Relaxed structures: P-3m1 MgI2(0001) on Pm-3m CsCl(110)

10 cells of MgI2(0001) on 6 of CsCl(110), with [1-100] along [1-11]; the film is strained by −1.5% and −3.5% in the plane and +1.6% along its normal. The learned potential PET-MAD placed the film on the substrate, for up to three pairs of terminations. DFT then relaxed up to 6 Å on each side of the interface, with the rest of the substrate held and the rest of the film rigid, and the same atoms of each slab alone.

The interface (42 Cl, 42 Cs, 60 I and 30 Mg atoms), relaxed in r2SCAN+rVV10:
174
Lattice="4.0925 5.7877 0 -16.3699 11.5753 0 0 0 51.84" pbc="T T F"
Cl -2.046 2.89 6.818
Cs -8.181 5.787 6.798
Cs -4.089 5.787 6.798
Cs 0.004 5.787 6.798
Cl -10.231 8.677 6.818
Cl -6.138 8.677 6.818
Cl -2.046 8.677 6.818
Cs -16.366 11.575 6.798
Cs -12.274 11.575 6.798
Cs -8.181 11.575 6.798
Cl -14.323 14.465 6.818
Cl -10.231 14.465 6.818
Cs -4.085 2.9 9.686
Cs 0.008 2.9 9.686
Cl -6.141 5.789 9.664
Cl -2.049 5.788 9.664
Cl 2.044 5.788 9.664
Cs -12.27 8.688 9.686
Cs -8.177 8.688 9.686
Cs -4.085 8.688 9.686
Cl -14.326 11.576 9.664
Cl -10.234 11.576 9.664
Cl -6.141 11.576 9.664
Cs -12.27 14.475 9.686
Cs 0 0 12.597
Cl -2.046 2.894 12.597
Cl 2.046 2.894 12.597
Cs -8.185 5.788 12.597
Cs -4.093 5.788 12.597
Cs 0 5.788 12.597
Cl -10.231 8.681 12.597
Cl -6.139 8.682 12.597
Cl -2.046 8.681 12.597
Cs -12.277 11.575 12.597
Cs -8.185 11.575 12.597
Cl -10.231 14.469 12.597
Cs -4.092 2.894 15.491
Cs 0 2.894 15.491
Cl -6.139 5.788 15.491
Cl -2.046 5.788 15.491
Cl 2.046 5.788 15.491
Cs -12.277 8.681 15.491
Cs -8.185 8.681 15.491
Cs -4.093 8.681 15.491
Cl -14.324 11.575 15.491
Cl -10.231 11.575 15.491
Cl -6.139 11.575 15.491
Cs -12.277 14.469 15.491
Cs 0 0 18.385
Cl -2.046 2.894 18.385
Cl 2.046 2.894 18.385
Cs -8.185 5.788 18.385
Cs -4.093 5.788 18.385
Cs 0 5.788 18.385
Cl -10.231 8.681 18.385
Cl -6.139 8.682 18.385
Cl -2.046 8.681 18.385
Cs -12.277 11.575 18.385
Cs -8.185 11.575 18.385
Cl -10.231 14.469 18.385
Cs 0.007 2.92 21.293
Cl -6.139 5.775 21.294
Cl -2.041 5.79 21.309
Cl 2.036 5.793 21.284
Cs -12.271 8.692 21.298
Cs -8.187 8.683 21.28
Cs -4.08 8.675 21.284
Cs 0.003 8.677 21.3
Cl -14.305 11.569 21.282
Cl -10.227 11.577 21.302
Cl -6.125 11.585 21.286
Cs -12.275 14.446 21.297
Cs -16.363 11.574 24.035
Cs -4.11 5.768 24.142
Cl -6.138 8.678 24.073
Cs -8.145 11.599 24.112
Cl -2.014 2.919 24.151
Cs -8.176 5.781 24.153
Cs 0.009 5.813 24.201
Cl -10.213 8.702 24.187
Cl -2.047 8.658 24.192
Cs -12.264 11.548 24.193
Cl -14.312 14.463 24.173
Cl -10.241 14.452 24.168
I -3.117 2.308 27.801
I 0.572 4.04 27.814
I -6.385 4.637 27.788
I -2.691 6.367 27.806
I -9.671 6.939 27.794
I -5.976 8.683 27.801
I -12.93 9.263 27.788
I -9.269 10.987 27.812
I -12.526 13.327 27.806
I -16.204 11.573 27.859
Mg -0.811 2.14 29.527
Mg -4.063 4.433 29.506
Mg -0.357 6.177 29.518
Mg -7.33 6.761 29.502
Mg -3.677 8.501 29.505
Mg -10.639 9.064 29.508
Mg -6.916 10.794 29.513
Mg -13.848 11.381 29.524
Mg -10.207 13.136 29.501
Mg -13.491 15.428 29.538
I -1.747 4.259 31.223
I 1.943 5.99 31.238
I -5.012 6.564 31.212
I -1.344 8.307 31.203
I -8.302 8.88 31.205
I -4.6 10.625 31.22
I -11.548 11.199 31.228
I -7.884 12.928 31.208
I -14.841 13.509 31.224
I -11.149 15.248 31.22
I -3.09 2.34 34.793
I 0.593 4.076 34.793
I -6.364 4.655 34.793
I -2.681 6.391 34.793
I -9.638 6.97 34.793
I -5.955 8.706 34.793
I -12.912 9.285 34.793
I -9.229 11.021 34.793
I -16.186 11.6 34.793
I -12.503 13.336 34.793
Mg -0.769 2.15 36.495
Mg -4.043 4.465 36.495
Mg -0.36 6.201 36.495
Mg -7.317 6.78 36.495
Mg -3.634 8.516 36.495
Mg -10.591 9.095 36.495
Mg -6.908 10.831 36.495
Mg -13.865 11.41 36.495
Mg -10.182 13.146 36.495
Mg -13.456 15.461 36.495
I -1.723 4.275 38.193
I 1.96 6.011 38.193
I -4.997 6.59 38.193
I -1.314 8.326 38.193
I -8.271 8.905 38.193
I -4.588 10.641 38.193
I -11.545 11.22 38.193
I -7.862 12.956 38.193
I -14.819 13.535 38.193
I -11.136 15.271 38.193
I -3.083 2.349 41.722
I 0.6 4.085 41.722
I -6.357 4.664 41.722
I -2.674 6.4 41.722
I -9.631 6.979 41.722
I -5.948 8.715 41.722
I -12.905 9.294 41.722
I -9.222 11.03 41.722
I -16.179 11.609 41.722
I -12.496 13.345 41.722
Mg -0.762 2.158 43.416
Mg -4.036 4.473 43.416
Mg -0.353 6.209 43.416
Mg -7.31 6.788 43.416
Mg -3.627 8.525 43.416
Mg -10.584 9.103 43.416
Mg -6.901 10.84 43.416
Mg -13.858 11.418 43.416
Mg -10.175 13.155 43.416
Mg -13.449 15.47 43.416
I -1.714 4.285 45.105
I 1.969 6.021 45.105
I -4.988 6.6 45.105
I -1.305 8.336 45.105
I -8.262 8.915 45.105
I -4.579 10.651 45.105
I -11.536 11.23 45.105
I -7.853 12.966 45.105
I -14.81 13.545 45.105
I -11.127 15.282 45.105

The strained slab of P-3m1 MgI2(0001) alone (60 I and 30 Mg atoms), relaxed in r2SCAN+rVV10:
90
Lattice="4.0925 5.7877 0 -16.3699 11.5753 0 0 0 30.24" pbc="T T F"
I -3.085 2.312 6.506
I 0.598 4.048 6.506
I -6.359 4.627 6.506
I -2.676 6.363 6.506
I -9.633 6.942 6.506
I -5.95 8.678 6.506
I -12.907 9.257 6.506
I -9.224 10.993 6.506
I -16.181 11.572 6.506
I -12.498 13.308 6.506
Mg -0.764 2.123 8.198
Mg -4.038 4.439 8.198
Mg -0.354 6.175 8.198
Mg -7.312 6.754 8.198
Mg -3.628 8.49 8.198
Mg -10.586 9.069 8.198
Mg -6.902 10.805 8.198
Mg -13.86 11.384 8.198
Mg -10.176 13.12 8.198
Mg -13.45 15.435 8.198
I -1.717 4.247 9.89
I 1.967 5.984 9.89
I -4.991 6.563 9.89
I -1.307 8.299 9.89
I -8.265 8.877 9.89
I -4.582 10.614 9.89
I -11.539 11.193 9.89
I -7.856 12.929 9.89
I -14.813 13.508 9.89
I -11.13 15.244 9.89
I -3.074 2.329 13.423
I 0.609 4.065 13.423
I -6.348 4.644 13.423
I -2.665 6.38 13.423
I -9.622 6.959 13.423
I -5.939 8.695 13.423
I -12.896 9.274 13.423
I -9.213 11.011 13.423
I -16.17 11.589 13.423
I -12.487 13.326 13.423
Mg -0.753 2.139 15.124
Mg -4.027 4.455 15.124
Mg -0.344 6.191 15.124
Mg -7.301 6.769 15.124
Mg -3.618 8.506 15.124
Mg -10.575 9.085 15.124
Mg -6.892 10.821 15.124
Mg -13.849 11.4 15.124
Mg -10.166 13.136 15.124
Mg -13.44 15.451 15.124
I -1.707 4.264 16.823
I 1.976 6 16.823
I -4.981 6.579 16.823
I -1.298 8.315 16.823
I -8.255 8.894 16.823
I -4.572 10.63 16.823
I -11.529 11.209 16.823
I -7.846 12.946 16.823
I -14.803 13.524 16.823
I -11.12 15.261 16.823
I -3.067 2.338 20.352
I 0.616 4.075 20.352
I -6.341 4.653 20.352
I -2.658 6.39 20.352
I -9.615 6.969 20.352
I -5.932 8.705 20.352
I -12.889 9.284 20.352
I -9.206 11.02 20.352
I -16.163 11.599 20.352
I -12.48 13.335 20.352
Mg -0.746 2.148 22.046
Mg -4.02 4.463 22.046
Mg -0.337 6.199 22.046
Mg -7.294 6.778 22.046
Mg -3.611 8.514 22.046
Mg -10.568 9.093 22.046
Mg -6.885 10.829 22.046
Mg -13.842 11.408 22.046
Mg -10.159 13.144 22.046
Mg -13.433 15.459 22.046
I -1.698 4.274 23.734
I 1.985 6.011 23.734
I -4.972 6.59 23.734
I -1.289 8.326 23.734
I -8.246 8.905 23.734
I -4.563 10.641 23.734
I -11.52 11.22 23.734
I -7.837 12.956 23.734
I -14.794 13.535 23.734
I -11.111 15.271 23.734
